Relaxed structures: Al0.125Ga0.875As0.8125P0.1875/GaAs on GaAs(001)

Each layer is strained to the substrate's lattice, and an alloy is one quasirandom cell.

A superlattice of the two layers (Al4As43Ga44P5), relaxed in r2SCAN:
96
Lattice="7.9917 0 0 0 7.9917 0 0 0 33.6885" pbc="T T T"
Ga 3.997 3.997 0.688
Ga 7.991 4.007 0.7
Al 0.048 7.977 0.737
Ga 3.949 7.989 0.715
As 2.006 4.002 2.098
As 5.985 4.003 2.116
P 2.008 7.98 2.095
As 5.985 7.982 2.088
Ga 2.002 1.951 3.448
Al 5.988 1.981 3.493
Ga 2.044 6.036 3.484
Ga 5.944 6.008 3.53
As 0.013 1.979 4.874
As 3.981 1.982 4.879
As 0.013 6.01 4.873
P 3.979 6.01 4.879
Ga 3.984 4.042 6.222
Ga 0.009 3.997 6.258
Ga 3.949 7.948 6.271
Ga 0.048 7.988 6.308
As 2.006 4.003 7.654
As 5.984 4.003 7.652
P 2.006 7.984 7.653
As 5.987 7.985 7.653
Ga 2.004 1.952 9.012
Ga 1.997 6.039 9.02
Ga 5.988 1.991 9.062
Ga 5.995 6.002 9.07
As 0.017 1.979 10.458
As 3.979 1.982 10.454
As 0.019 6.015 10.456
As 3.978 6.011 10.453
Ga 0.014 4.006 11.844
Ga 3.981 3.997 11.835
Ga 3.949 -0.001 11.889
Al 0.046 7.983 11.904
As 5.986 4.003 13.242
As 2.005 4.002 13.266
P 2.006 7.983 13.266
As 5.987 7.984 13.259
Ga 2.001 1.952 14.62
Al 5.989 1.999 14.643
Ga 2.047 6.038 14.653
Ga 5.942 5.992 14.68
As 0.004 1.992 16.036
As 3.99 1.993 16.041
As 0.006 6.001 16.032
P 3.988 6.001 16.038
Ga 0.011 4.001 17.437
Ga 3.982 4.042 17.403
Ga 3.995 7.947 17.416
Ga 0 7.988 17.45
As 2.006 4.008 18.847
As 5.984 4.006 18.825
As 2.007 7.982 18.846
As 5.985 7.983 18.845
Ga 2.008 1.999 20.248
Ga 5.984 2.002 20.243
Ga 1.999 5.995 20.269
Ga 5.993 5.991 20.26
As 3.997 2 21.673
As 7.991 2 21.654
As 3.998 5.993 21.679
As 7.99 5.993 21.675
Ga -0.001 0.005 23.081
Ga 3.998 0.002 23.089
Ga 0 3.993 23.083
Ga 3.997 3.996 23.091
As 1.997 0.002 24.499
As 5.996 0.002 24.5
As 1.997 3.995 24.5
As 5.996 3.995 24.5
Ga 1.998 1.999 25.915
Ga 5.995 1.999 25.914
Ga 1.998 5.994 25.914
Ga 5.995 5.994 25.912
As -0.001 2 27.328
As 3.998 1.999 27.327
As -0.001 5.993 27.328
As 3.998 5.993 27.328
Ga 0.001 0.001 28.738
Ga 3.996 0.001 28.74
Ga 4 3.995 28.745
Ga 7.988 3.996 28.744
As 1.998 3.993 30.15
As 1.997 0.002 30.152
As 5.996 0.001 30.153
As 5.995 3.994 30.171
Ga 1.993 2.001 31.57
Ga 5.999 1.989 31.582
Ga 1.998 5.99 31.559
Ga 5.995 6.002 31.576
As 0.007 1.986 33.005
As 3.989 1.991 32.981
As 0.01 6.003 32.981
As 3.988 6 32.977
